Relaxed structures from a DFT study of these cases:
- the reaction Ga* + F* + HCl(g) → GaCl* + HF(g) at a top Ga atom (originally bonded to 3 N and 3 F) on GaN(0001), with three F for every four top Ga atoms
- the reaction Ga* + F* + SiCl4(g) → GaCl* + SiFCl3(g) at a top Ga atom (originally bonded to 3 N and 3 F) on GaN(0001), with three F for every four top Ga atoms
- a top Ga atom (originally bonded to 3 N and 3 F) carrying 1 Cl (the surface has 1 F fewer) on GaN(0001), with three F for every four top Ga atoms

They can include metastable forms and reference structures, such as a clean host or a free molecule. Learned potentials proposed many of the starting structures, and made any amorphous part.

A slab (F12Ga64H12N64), relaxed in r2SCAN+rVV10 with the first 76 atoms held:
152
Lattice="12.7081 0 0 -6.3541 11.0056 0 0 0 30" pbc="T T F"
H 1.577 0.924 6
H 4.777 0.924 6
H 7.931 0.924 6
H 11.131 0.924 6
H 0 3.655 6
H 6.354 3.655 6
H -1.6 6.427 6
H 1.6 6.427 6
H 4.754 6.427 6
H 7.954 6.427 6
H -3.177 9.158 6
H 3.177 9.158 6
N 1.592 0.915 7.02
N 4.763 0.915 7.02
N 7.946 0.915 7.02
N 11.117 0.915 7.02
N 0 3.672 7.02
N 3.177 3.668 6.953
N 6.354 3.672 7.02
N 9.531 3.668 6.953
N -1.585 6.418 7.02
N 1.586 6.418 7.02
N 4.769 6.418 7.02
N 7.94 6.418 7.02
N -3.177 9.175 7.02
N 0 9.171 6.953
N 3.177 9.175 7.02
N 6.354 9.171 6.953
Ga 0 1.834 7.64
Ga 6.354 1.834 7.64
Ga 3.177 1.913 7.603
Ga 9.531 1.913 7.603
Ga -1.657 4.546 7.603
Ga 1.657 4.546 7.603
Ga 4.697 4.546 7.603
Ga 8.011 4.546 7.603
Ga -3.177 7.337 7.64
Ga 3.177 7.337 7.64
Ga 0 7.416 7.603
Ga 6.354 7.416 7.603
Ga -4.834 10.049 7.603
Ga -1.52 10.049 7.603
Ga 1.52 10.049 7.603
Ga 4.834 10.049 7.603
N 0 1.834 9.559
N 3.177 1.834 9.559
N 6.354 1.834 9.559
N 9.531 1.834 9.559
N -1.589 4.586 9.559
N 1.589 4.586 9.559
N 4.766 4.586 9.559
N 7.943 4.586 9.559
N -3.177 7.337 9.559
N 0 7.337 9.559
N 3.177 7.337 9.559
N 6.354 7.337 9.559
N -4.766 10.088 9.559
N -1.589 10.088 9.559
N 1.589 10.088 9.559
N 4.766 10.088 9.559
Ga 1.589 0.917 10.197
Ga 4.766 0.917 10.197
Ga 7.943 0.917 10.197
Ga 11.12 0.917 10.197
Ga 0 3.668 10.197
Ga 3.177 3.668 10.197
Ga 6.354 3.668 10.197
Ga 9.531 3.668 10.197
Ga -1.589 6.42 10.197
Ga 1.588 6.42 10.197
Ga 4.765 6.42 10.197
Ga 7.943 6.42 10.197
Ga -3.177 9.171 10.197
Ga 0 9.171 10.197
Ga 3.177 9.171 10.197
Ga 6.354 9.171 10.197
N 7.935 0.927 12.108
N 11.089 0.901 12.124
N -0.016 3.635 12.126
N 6.34 3.707 12.132
N -1.592 6.398 12.149
N 1.583 6.405 12.108
N 4.766 6.46 12.145
N 0.006 9.18 12.125
N 3.175 9.151 12.099
N 6.389 9.179 12.128
N 1.599 0.936 12.168
N 4.741 0.92 12.16
N 3.19 3.66 12.166
N 9.513 3.665 12.159
N 7.961 6.425 12.175
N -3.141 9.154 12.166
Ga 6.348 1.858 12.71
Ga 1.573 4.573 12.749
Ga 0.009 7.339 12.74
Ga 1.614 10.09 12.732
Ga 4.761 10.054 12.732
Ga -0.039 1.8 12.781
Ga 9.51 1.826 12.794
Ga -1.588 4.554 12.79
Ga 4.752 4.637 12.799
Ga 7.931 4.587 12.827
Ga 3.139 7.342 12.793
Ga 6.37 7.36 12.807
Ga -4.728 10.096 12.783
Ga -1.556 10.093 12.825
Ga 3.177 1.845 12.888
Ga -3.151 7.324 12.851
N 6.38 1.904 14.597
N 1.534 4.551 14.645
N 0.017 7.36 14.65
N 4.758 9.99 14.626
N 1.663 10.109 14.628
N -0.141 1.75 14.713
N 3.059 7.341 14.705
N -4.671 10.105 14.716
N 9.473 1.807 14.758
N -1.579 4.507 14.755
N 7.908 4.575 14.811
N 4.747 4.728 14.757
N 6.395 7.402 14.774
N -1.485 10.104 14.809
N -3.094 7.295 14.863
N 3.188 1.855 14.973
Ga 10.991 0.746 15.332
Ga 7.867 0.869 15.286
Ga 0.047 3.578 15.342
Ga 6.256 3.679 15.316
Ga -1.438 6.335 15.304
Ga 4.7 6.613 15.349
Ga 0.169 9.158 15.309
Ga 6.382 9.282 15.304
Ga 1.455 0.931 15.442
Ga 4.922 0.968 15.407
Ga 9.512 3.635 15.383
Ga 3.146 3.815 15.437
Ga 1.537 6.349 15.425
Ga 7.949 6.425 15.428
Ga -3.099 9.188 15.393
Ga 3.174 9.154 15.487
F -6.222 10.823 16.64
F 6.528 0.376 16.652
F 1.118 2.759 16.723
F 2.89 5.304 16.701
F -0.087 5.792 16.664
F 4.531 8.057 16.691
F 1.398 8.514 16.677
F 3.441 10.85 16.663
F 5.295 2.973 16.764
F 9.7 3.502 17.135
F -3.113 9.466 17.141
F 7.712 6.387 17.175

A slab (ClF11Ga64H12N64), relaxed in r2SCAN+rVV10 with the first 76 atoms held:
152
Lattice="12.7081 0 0 -6.3541 11.0056 0 0 0 30" pbc="T T F"
H 1.577 0.924 6
H 4.777 0.924 6
H 7.931 0.924 6
H 11.131 0.924 6
H 0 3.655 6
H 6.354 3.655 6
H -1.6 6.427 6
H 1.6 6.427 6
H 4.754 6.427 6
H 7.954 6.427 6
H -3.177 9.158 6
H 3.177 9.158 6
N 1.592 0.915 7.02
N 4.763 0.915 7.02
N 7.946 0.915 7.02
N 11.117 0.915 7.02
N 0 3.672 7.02
N 3.177 3.668 6.953
N 6.354 3.672 7.02
N 9.531 3.668 6.953
N -1.585 6.418 7.02
N 1.586 6.418 7.02
N 4.769 6.418 7.02
N 7.94 6.418 7.02
N -3.177 9.175 7.02
N 0 9.171 6.953
N 3.177 9.175 7.02
N 6.354 9.171 6.953
Ga 0 1.834 7.64
Ga 6.354 1.834 7.64
Ga 3.177 1.913 7.603
Ga 9.531 1.913 7.603
Ga -1.657 4.546 7.603
Ga 1.657 4.546 7.603
Ga 4.697 4.546 7.603
Ga 8.011 4.546 7.603
Ga -3.177 7.337 7.64
Ga 3.177 7.337 7.64
Ga 0 7.416 7.603
Ga 6.354 7.416 7.603
Ga -4.834 10.049 7.603
Ga -1.52 10.049 7.603
Ga 1.52 10.049 7.603
Ga 4.834 10.049 7.603
N 0 1.834 9.559
N 3.177 1.834 9.559
N 6.354 1.834 9.559
N 9.531 1.834 9.559
N -1.589 4.586 9.559
N 1.589 4.586 9.559
N 4.766 4.586 9.559
N 7.943 4.586 9.559
N -3.177 7.337 9.559
N 0 7.337 9.559
N 3.177 7.337 9.559
N 6.354 7.337 9.559
N -4.766 10.088 9.559
N -1.589 10.088 9.559
N 1.589 10.088 9.559
N 4.766 10.088 9.559
Ga 1.589 0.917 10.197
Ga 4.766 0.917 10.197
Ga 7.943 0.917 10.197
Ga 11.12 0.917 10.197
Ga 0 3.668 10.197
Ga 3.177 3.668 10.197
Ga 6.354 3.668 10.197
Ga 9.531 3.668 10.197
Ga -1.589 6.42 10.197
Ga 1.588 6.42 10.197
Ga 4.765 6.42 10.197
Ga 7.943 6.42 10.197
Ga -3.177 9.171 10.197
Ga 0 9.171 10.197
Ga 3.177 9.171 10.197
Ga 6.354 9.171 10.197
N 7.94 0.937 12.113
N 11.097 0.9 12.121
N -0.007 3.657 12.111
N 6.347 3.7 12.135
N -1.591 6.406 12.141
N 1.6 6.425 12.116
N 4.754 6.444 12.146
N -0.012 9.179 12.113
N 3.172 9.154 12.111
N 6.379 9.175 12.136
N 1.604 0.921 12.177
N 4.748 0.922 12.166
N 3.189 3.655 12.165
N 9.526 3.65 12.157
N 7.975 6.413 12.152
N -3.179 9.166 12.178
Ga -0.029 1.82 12.747
Ga 6.356 1.859 12.739
Ga 1.58 4.589 12.738
Ga 0.011 7.341 12.734
Ga 1.591 10.097 12.708
Ga 4.76 10.062 12.749
Ga 9.526 1.815 12.819
Ga -1.587 4.561 12.777
Ga 4.759 4.618 12.804
Ga 7.948 4.579 12.817
Ga -3.153 7.331 12.838
Ga 3.155 7.35 12.827
Ga 6.375 7.334 12.763
Ga -4.767 10.094 12.849
Ga -1.579 10.084 12.806
Ga 3.177 1.842 12.886
N -0.119 1.822 14.64
N 6.382 1.899 14.641
N 1.547 4.594 14.631
N 0.023 7.363 14.638
N 1.591 10.115 14.592
N -1.576 4.532 14.735
N 6.409 7.324 14.685
N 4.745 10.004 14.652
N 9.51 1.782 14.795
N 7.952 4.564 14.784
N 4.753 4.674 14.764
N -3.093 7.311 14.835
N 3.116 7.369 14.789
N -4.778 10.103 14.848
N -1.542 10.075 14.775
N 3.198 1.848 14.988
Ga 4.914 0.906 15.349
Ga 7.886 0.854 15.334
Ga 0.05 3.622 15.3
Ga -1.441 6.352 15.286
Ga 0.117 9.16 15.307
Ga 11.089 0.77 15.386
Ga 9.542 3.625 15.386
Ga 6.319 3.692 15.353
Ga 3.122 3.815 15.42
Ga 7.975 6.406 15.389
Ga 4.75 6.533 15.355
Ga 6.296 9.147 15.351
Ga -3.149 9.182 15.421
Ga 3.101 9.233 15.42
Ga 1.408 0.995 15.472
Ga 1.54 6.38 15.457
F 6.45 0.299 16.634
F 3.214 10.78 16.645
F 12.541 0.253 16.676
F 1.166 2.768 16.678
F 2.884 5.274 16.713
F -0.064 5.79 16.65
F 1.327 8.493 16.669
F 5.8 3.304 17.016
F 9.826 3.507 17.127
F 7.852 6.441 17.143
Cl 5.046 8.072 17.203
F -3.033 9.413 17.17

A slab (ClF11Ga64H12N64), relaxed in r2SCAN+rVV10 with the first 76 atoms held:
152
Lattice="12.7081 0 0 -6.3541 11.0056 0 0 0 30" pbc="T T F"
H 1.577 0.924 6
H 4.777 0.924 6
H 7.931 0.924 6
H 11.131 0.924 6
H 0 3.655 6
H 6.354 3.655 6
H -1.6 6.427 6
H 1.6 6.427 6
H 4.754 6.427 6
H 7.954 6.427 6
H -3.177 9.158 6
H 3.177 9.158 6
N 1.592 0.915 7.02
N 4.763 0.915 7.02
N 7.946 0.915 7.02
N 11.117 0.915 7.02
N 0 3.672 7.02
N 3.177 3.668 6.953
N 6.354 3.672 7.02
N 9.531 3.668 6.953
N -1.585 6.418 7.02
N 1.586 6.418 7.02
N 4.769 6.418 7.02
N 7.94 6.418 7.02
N -3.177 9.175 7.02
N 0 9.171 6.953
N 3.177 9.175 7.02
N 6.354 9.171 6.953
Ga 0 1.834 7.64
Ga 6.354 1.834 7.64
Ga 3.177 1.913 7.603
Ga 9.531 1.913 7.603
Ga -1.657 4.546 7.603
Ga 1.657 4.546 7.603
Ga 4.697 4.546 7.603
Ga 8.011 4.546 7.603
Ga -3.177 7.337 7.64
Ga 3.177 7.337 7.64
Ga 0 7.416 7.603
Ga 6.354 7.416 7.603
Ga -4.834 10.049 7.603
Ga -1.52 10.049 7.603
Ga 1.52 10.049 7.603
Ga 4.834 10.049 7.603
N 0 1.834 9.559
N 3.177 1.834 9.559
N 6.354 1.834 9.559
N 9.531 1.834 9.559
N -1.589 4.586 9.559
N 1.589 4.586 9.559
N 4.766 4.586 9.559
N 7.943 4.586 9.559
N -3.177 7.337 9.559
N 0 7.337 9.559
N 3.177 7.337 9.559
N 6.354 7.337 9.559
N -4.766 10.088 9.559
N -1.589 10.088 9.559
N 1.589 10.088 9.559
N 4.766 10.088 9.559
Ga 1.589 0.917 10.197
Ga 4.766 0.917 10.197
Ga 7.943 0.917 10.197
Ga 11.12 0.917 10.197
Ga 0 3.668 10.197
Ga 3.177 3.668 10.197
Ga 6.354 3.668 10.197
Ga 9.531 3.668 10.197
Ga -1.589 6.42 10.197
Ga 1.588 6.42 10.197
Ga 4.765 6.42 10.197
Ga 7.943 6.42 10.197
Ga -3.177 9.171 10.197
Ga 0 9.171 10.197
Ga 3.177 9.171 10.197
Ga 6.354 9.171 10.197
N 7.945 0.935 12.112
N 11.102 0.903 12.122
N -0.004 3.664 12.109
N 6.348 3.694 12.137
N -1.596 6.405 12.14
N 1.599 6.427 12.115
N 4.753 6.443 12.145
N -0.018 9.176 12.109
N 3.172 9.155 12.112
N 6.374 9.177 12.141
N 1.61 0.92 12.176
N 4.754 0.923 12.168
N 3.19 3.655 12.165
N 9.525 3.65 12.158
N 7.971 6.413 12.153
N -3.184 9.166 12.179
Ga -0.019 1.827 12.734
Ga 1.585 4.593 12.741
Ga 0.006 7.339 12.728
Ga 1.585 10.095 12.702
Ga 9.528 1.815 12.819
Ga 6.366 1.853 12.752
Ga -1.588 4.561 12.777
Ga 4.762 4.616 12.802
Ga 7.945 4.578 12.818
Ga -3.157 7.33 12.839
Ga 6.371 7.334 12.764
Ga 3.154 7.35 12.826
Ga -1.582 10.084 12.804
Ga 4.756 10.066 12.754
Ga 3.185 1.842 12.887
Ga -4.771 10.095 12.851
N -0.09 1.839 14.624
N 1.557 4.606 14.636
N 0.01 7.356 14.629
N 1.573 10.098 14.579
N 6.409 1.883 14.657
N -1.577 4.528 14.736
N 6.4 7.326 14.687
N 4.732 10.021 14.667
N 9.523 1.78 14.797
N 7.949 4.563 14.785
N 4.761 4.671 14.759
N -3.102 7.309 14.838
N 3.116 7.373 14.787
N -1.554 10.071 14.768
N -4.791 10.107 14.857
N 3.211 1.85 14.989
Ga 0.061 3.636 15.301
Ga -1.449 6.348 15.283
Ga 0.1 9.152 15.3
Ga 7.917 0.821 15.369
Ga 11.123 0.804 15.353
Ga 4.928 0.898 15.36
Ga 9.539 3.624 15.385
Ga 6.322 3.679 15.355
Ga 3.131 3.819 15.424
Ga 7.966 6.405 15.39
Ga 4.742 6.527 15.356
Ga 6.282 9.146 15.357
Ga -3.157 9.182 15.422
Ga 3.088 9.236 15.414
Ga 1.426 1.004 15.463
Ga 1.533 6.396 15.459
F 6.412 0.267 16.64
F -0.065 5.783 16.647
F 3.048 10.779 16.646
F 12.497 0.298 16.68
F 1.171 2.777 16.677
F 2.915 5.28 16.713
F 1.302 8.444 16.659
F 5.759 3.286 17.006
F 9.794 3.522 17.131
F 7.83 6.447 17.144
Cl 5.035 8.098 17.204
F -3.033 9.426 17.169
